Relaxed structures from a DFT study of the etch step (*Si)2(*SiCl)SiCl + H2O(g) → (*Si)2SiCl(OH) + *SiHCl (H2O breaking the Si-Si dimer bond) on Si(100)-(2×1), with one Cl on each dimer atom

They can include metastable forms, forms that only their symmetry keeps from distorting, and reference structures, such as a clean host or a free molecule. Many lattices were held, and may come from another functional. Learned potentials proposed many of the starting structures, and made any amorphous part.

A slab (8 Cl, 18 H, 1 O and 56 Si atoms), relaxed in r2SCAN+rVV10 with the first 32 atoms held:
83
Lattice="10.8715 0 0 0 10.8715 0 0 0 25" pbc="T T F"
H 0.805 0.805 6.004
H 6.24 0.804 6
H 1.913 1.913 6.004
H 7.35 1.914 6
H 3.523 3.523 6.004
H 8.958 3.522 6
H 4.63 4.63 6.004
H 10.068 4.632 6
H 0.804 6.24 6
H 6.241 6.241 6.004
H 1.914 7.35 6
H 7.348 7.348 6.004
H 3.522 8.958 6
H 8.959 8.959 6.004
H 4.632 10.068 6
H 10.066 10.066 6.004
Si 0 0 6.927
Si 5.436 0 6.927
Si 2.718 2.718 6.927
Si 8.154 2.718 6.927
Si 0 5.436 6.927
Si 5.436 5.436 6.927
Si 2.718 8.154 6.927
Si 8.154 8.154 6.927
Si 4.077 1.359 8.286
Si 9.513 1.359 8.286
Si 1.359 4.077 8.286
Si 6.795 4.077 8.286
Si 4.077 6.795 8.286
Si 9.513 6.795 8.286
Si 1.359 9.513 8.286
Si 6.795 9.513 8.286
Si 8.13 0.027 9.64
Si 5.457 2.7 9.642
Si 10.843 2.742 9.639
Si 8.171 5.415 9.643
Si 2.7 5.457 9.643
Si 0.027 8.13 9.64
Si 5.415 8.172 9.643
Si 2.742 10.844 9.639
Si 1.355 1.355 10.903
Si 4.08 4.081 10.928
Si 6.791 6.792 10.929
Si 9.515 9.515 10.906
Si 6.793 1.366 11.077
Si 9.505 4.078 11.078
Si 1.365 6.793 11.078
Si 4.077 9.505 11.078
Si 0 0 12.227
Si 2.709 2.71 12.219
Si 8.161 8.16 12.227
Si 5.435 5.438 12.269
Si 5.432 0.003 12.463
Si 8.14 2.73 12.485
Si 0.002 5.433 12.465
Si 2.729 8.141 12.486
Si 9.577 1.296 13.705
Si 4.001 1.429 13.699
Si 1.431 4.003 13.699
Si 9.449 6.866 13.704
Si 6.868 9.453 13.701
Si 1.294 9.577 13.706
Si 6.713 4.146 13.766
Si 4.144 6.715 13.77
Si 2.209 0.503 14.913
Si 0.503 2.211 14.912
Si 7.674 5.953 14.948
Si 5.957 7.676 14.94
Si 10.368 8.664 14.916
Si 8.665 10.371 14.914
Si 4.912 3.191 14.965
Si 3.186 4.917 14.975
Cl 5.507 2.372 16.763
Cl 8.434 5.448 16.813
Cl 2.349 5.499 16.764
Cl 5.455 8.432 16.813
Cl 2.668 0.014 16.86
Cl 0.01 2.666 16.858
Cl 10.843 8.232 16.871
Cl 8.228 10.85 16.867
O 5.335 5.337 17.129
H 6.128 4.976 17.542
H 5.213 6.209 17.525

A slab (8 Cl, 18 H, 1 O and 56 Si atoms), relaxed in r2SCAN+rVV10 with the first 32 atoms held:
83
Lattice="10.8715 0 0 0 10.8715 0 0 0 25" pbc="T T F"
H 0.805 0.805 6.004
H 6.24 0.804 6
H 1.913 1.913 6.004
H 7.35 1.914 6
H 3.523 3.523 6.004
H 8.958 3.522 6
H 4.63 4.63 6.004
H 10.068 4.632 6
H 0.804 6.24 6
H 6.241 6.241 6.004
H 1.914 7.35 6
H 7.348 7.348 6.004
H 3.522 8.958 6
H 8.959 8.959 6.004
H 4.632 10.068 6
H 10.066 10.066 6.004
Si 0 0 6.927
Si 5.436 0 6.927
Si 2.718 2.718 6.927
Si 8.154 2.718 6.927
Si 0 5.436 6.927
Si 5.436 5.436 6.927
Si 2.718 8.154 6.927
Si 8.154 8.154 6.927
Si 4.077 1.359 8.286
Si 9.513 1.359 8.286
Si 1.359 4.077 8.286
Si 6.795 4.077 8.286
Si 4.077 6.795 8.286
Si 9.513 6.795 8.286
Si 1.359 9.513 8.286
Si 6.795 9.513 8.286
Si 8.132 0.021 9.641
Si 5.457 2.697 9.641
Si 10.85 2.739 9.641
Si 8.176 5.414 9.641
Si 2.696 5.458 9.641
Si 0.021 8.132 9.641
Si 5.414 8.175 9.641
Si 2.74 10.85 9.641
Si 1.359 1.36 10.92
Si 4.076 4.077 10.92
Si 6.796 6.795 10.919
Si 9.512 9.512 10.92
Si 6.795 1.36 11.074
Si 9.514 4.076 11.075
Si 1.359 6.795 11.075
Si 4.077 9.511 11.074
Si 0 0 12.24
Si 2.716 2.72 12.242
Si 5.436 5.437 12.239
Si 8.154 8.153 12.242
Si 5.436 0 12.469
Si 8.155 2.717 12.471
Si 0 5.436 12.472
Si 2.717 8.154 12.471
Si 9.579 1.292 13.721
Si 4.009 1.422 13.717
Si 1.423 4.011 13.724
Si 6.731 4.144 13.718
Si 4.141 6.728 13.719
Si 9.447 6.86 13.723
Si 6.862 9.449 13.72
Si 1.292 9.579 13.72
Si 2.213 0.503 14.934
Si 0.502 2.214 14.936
Si 4.933 3.22 14.921
Si 3.223 4.931 14.934
Si 7.65 5.938 14.936
Si 5.94 7.65 14.924
Si 10.37 8.655 14.935
Si 8.66 10.367 14.936
Cl 2.71 0.007 16.865
Cl 0.006 2.715 16.865
Cl 5.432 2.704 16.857
Cl 2.763 5.417 16.877
Cl 8.112 5.448 16.877
Cl 10.87 8.15 16.863
Cl 5.442 8.163 16.861
Cl 8.163 10.862 16.867
H 5.302 4.722 18.562
H 5.585 6.2 18.744
O 5.458 5.386 19.241

A slab (8 Cl, 18 H, 1 O and 56 Si atoms), relaxed in r2SCAN+rVV10 with the first 32 atoms held:
83
Lattice="10.8715 0 0 0 10.8715 0 0 0 25" pbc="T T F"
H 0.805 0.805 6.004
H 6.24 0.804 6
H 1.913 1.913 6.004
H 7.35 1.914 6
H 3.523 3.523 6.004
H 8.958 3.522 6
H 4.63 4.63 6.004
H 10.068 4.632 6
H 0.804 6.24 6
H 6.241 6.241 6.004
H 1.914 7.35 6
H 7.348 7.348 6.004
H 3.522 8.958 6
H 8.959 8.959 6.004
H 4.632 10.068 6
H 10.066 10.066 6.004
Si 0 0 6.927
Si 5.436 0 6.927
Si 2.718 2.718 6.927
Si 8.154 2.718 6.927
Si 0 5.436 6.927
Si 5.436 5.436 6.927
Si 2.718 8.154 6.927
Si 8.154 8.154 6.927
Si 4.077 1.359 8.286
Si 9.513 1.359 8.286
Si 1.359 4.077 8.286
Si 6.795 4.077 8.286
Si 4.077 6.795 8.286
Si 9.513 6.795 8.286
Si 1.359 9.513 8.286
Si 6.795 9.513 8.286
Si 8.132 0.021 9.641
Si 5.457 2.696 9.641
Si 10.85 2.74 9.641
Si 8.175 5.414 9.641
Si 2.696 5.458 9.641
Si 0.022 8.132 9.641
Si 5.414 8.176 9.641
Si 2.74 10.85 9.641
Si 1.36 1.36 10.92
Si 4.076 4.077 10.919
Si 6.795 6.797 10.919
Si 9.512 9.512 10.92
Si 6.794 1.359 11.074
Si 9.513 4.077 11.074
Si 1.359 6.796 11.075
Si 4.076 9.512 11.075
Si 0.002 -0.001 12.24
Si 2.718 2.719 12.242
Si 5.435 5.438 12.238
Si 8.153 8.154 12.242
Si 8.154 2.718 12.468
Si 0 5.437 12.471
Si 2.718 8.154 12.473
Si 5.436 10.87 12.471
Si 9.576 1.291 13.717
Si 4.01 1.423 13.72
Si 1.426 4.015 13.722
Si 6.731 4.146 13.715
Si 4.144 6.731 13.722
Si 9.446 6.861 13.721
Si 6.861 9.447 13.722
Si 1.292 9.578 13.722
Si 2.213 0.504 14.934
Si 0.502 2.214 14.922
Si 4.934 3.224 14.921
Si 3.225 4.935 14.937
Si 7.649 5.94 14.934
Si 5.939 7.652 14.935
Si 10.369 8.656 14.935
Si 8.659 10.368 14.934
Cl 2.698 0.04 16.877
Cl 5.456 2.726 16.856
Cl 10.86 2.709 16.859
Cl 2.747 5.405 16.879
Cl 8.142 5.443 16.866
Cl 5.442 8.15 16.866
Cl 10.868 8.153 16.863
Cl 8.167 10.867 16.866
H 1.967 2.536 18.633
H 3.455 2.811 18.597
O 2.721 2.697 19.209

A slab (8 Cl, 18 H, 1 O and 56 Si atoms), relaxed in r2SCAN+rVV10 with the first 32 atoms held:
83
Lattice="10.8715 0 0 0 10.8715 0 0 0 25" pbc="T T F"
H 0.805 0.805 6.004
H 6.24 0.804 6
H 1.913 1.913 6.004
H 7.35 1.914 6
H 3.523 3.523 6.004
H 8.958 3.522 6
H 4.63 4.63 6.004
H 10.068 4.632 6
H 0.804 6.24 6
H 6.241 6.241 6.004
H 1.914 7.35 6
H 7.348 7.348 6.004
H 3.522 8.958 6
H 8.959 8.959 6.004
H 4.632 10.068 6
H 10.066 10.066 6.004
Si 0 0 6.927
Si 5.436 0 6.927
Si 2.718 2.718 6.927
Si 8.154 2.718 6.927
Si 0 5.436 6.927
Si 5.436 5.436 6.927
Si 2.718 8.154 6.927
Si 8.154 8.154 6.927
Si 4.077 1.359 8.286
Si 9.513 1.359 8.286
Si 1.359 4.077 8.286
Si 6.795 4.077 8.286
Si 4.077 6.795 8.286
Si 9.513 6.795 8.286
Si 1.359 9.513 8.286
Si 6.795 9.513 8.286
Si 8.137 0.016 9.637
Si 5.455 2.699 9.64
Si 10.864 2.742 9.638
Si 8.166 5.426 9.637
Si 0.027 8.127 9.647
Si 5.411 8.162 9.638
Si 2.729 10.86 9.637
Si 2.695 5.459 9.653
Si 1.373 1.377 10.942
Si 4.078 4.074 10.933
Si 6.777 6.781 10.941
Si 9.516 9.509 10.922
Si 9.547 4.119 11.039
Si 4.037 9.48 11.04
Si 6.798 1.359 11.057
Si 1.36 6.795 11.097
Si 0.012 -0.001 12.238
Si 8.155 8.141 12.239
Si 2.734 2.738 12.288
Si 5.417 5.419 12.285
Si 8.211 2.741 12.385
Si 5.415 10.816 12.385
Si 0.003 5.45 12.509
Si 2.704 8.153 12.509
Si 4.009 1.305 13.665
Si 9.591 1.338 13.662
Si 6.847 4.145 13.666
Si 6.817 9.436 13.662
Si 1.435 4.028 13.779
Si 4.127 6.718 13.776
Si 9.452 6.908 13.769
Si 1.244 9.574 13.769
H 4.155 3.998 14.734
Si 5.215 2.937 14.793
Si 8.535 10.492 14.826
Si 2.199 0.491 14.947
Si 0.496 2.214 14.942
Si 7.662 5.954 14.947
Si 5.939 7.658 14.94
Si 10.217 8.806 14.976
Si 2.773 5.383 15.206
Cl 1.405 6.763 15.91
Cl 7.919 0.24 16.69
O 3.253 4.9 16.69
Cl 5.501 2.648 16.819
H 3.926 4.223 16.836
Cl 2.721 0.009 16.877
Cl 10.867 2.685 16.881
Cl 8.144 5.429 16.876
Cl 5.466 8.163 16.877
Cl 10.305 8.707 17.041

A slab (8 Cl, 18 H, 1 O and 56 Si atoms), relaxed in r2SCAN+rVV10 with the first 32 atoms held:
83
Lattice="10.8715 0 0 0 10.8715 0 0 0 25" pbc="T T F"
H 0.805 0.805 6.004
H 6.24 0.804 6
H 1.913 1.913 6.004
H 7.35 1.914 6
H 3.523 3.523 6.004
H 8.958 3.522 6
H 4.63 4.63 6.004
H 10.068 4.632 6
H 0.804 6.24 6
H 6.241 6.241 6.004
H 7.348 7.348 6.004
H 1.914 7.35 6
H 3.522 8.958 6
H 8.959 8.959 6.004
H 4.632 10.068 6
H 10.066 10.066 6.004
Si 0 0 6.927
Si 5.436 0 6.927
Si 2.718 2.718 6.927
Si 8.154 2.718 6.927
Si 0 5.436 6.927
Si 5.436 5.436 6.927
Si 2.718 8.154 6.927
Si 8.154 8.154 6.927
Si 4.077 1.359 8.286
Si 9.513 1.359 8.286
Si 1.359 4.077 8.286
Si 6.795 4.077 8.286
Si 4.077 6.795 8.286
Si 9.513 6.795 8.286
Si 1.359 9.513 8.286
Si 6.795 9.513 8.286
Si 8.136 0.018 9.639
Si 5.457 2.698 9.64
Si 10.863 2.741 9.639
Si 8.166 5.425 9.637
Si 0.025 8.13 9.646
Si 5.412 8.163 9.639
Si 2.73 10.859 9.637
Si 2.696 5.459 9.652
Si 1.373 1.375 10.94
Si 4.08 4.074 10.93
Si 6.78 6.784 10.94
Si 9.515 9.511 10.924
Si 9.541 4.113 11.041
Si 4.042 9.487 11.043
Si 6.798 1.359 11.062
Si 1.359 6.797 11.093
Si 0.011 0 12.241
Si 8.155 8.144 12.243
Si 2.741 2.73 12.28
Si 5.424 5.417 12.279
Si 8.204 2.742 12.397
Si 5.416 10.824 12.398
Si 10.869 5.451 12.499
Si 2.704 8.158 12.5
Si 4.019 1.325 13.681
Si 9.587 1.335 13.67
Si 6.831 4.14 13.678
Si 6.819 9.438 13.672
Si 1.43 4.02 13.753
Si 4.133 6.725 13.756
Si 9.451 6.903 13.769
Si 1.252 9.577 13.767
H 4.146 4.012 14.697
Si 5.205 2.954 14.844
Si 8.547 10.479 14.839
Si 2.206 0.496 14.947
Si 0.501 2.216 14.935
Si 7.659 5.95 14.947
Si 5.938 7.654 14.938
Si 10.233 8.795 14.972
Si 2.797 5.355 15.154
Cl 1.428 6.723 15.936
O 3.382 4.768 16.578
Cl 7.968 0.193 16.723
Cl 5.583 2.589 16.807
Cl 2.714 0.011 16.881
Cl 0.003 2.722 16.87
Cl 8.142 5.442 16.882
Cl 5.438 8.153 16.875
Cl 10.34 8.691 17.038
H 2.984 5.162 17.362
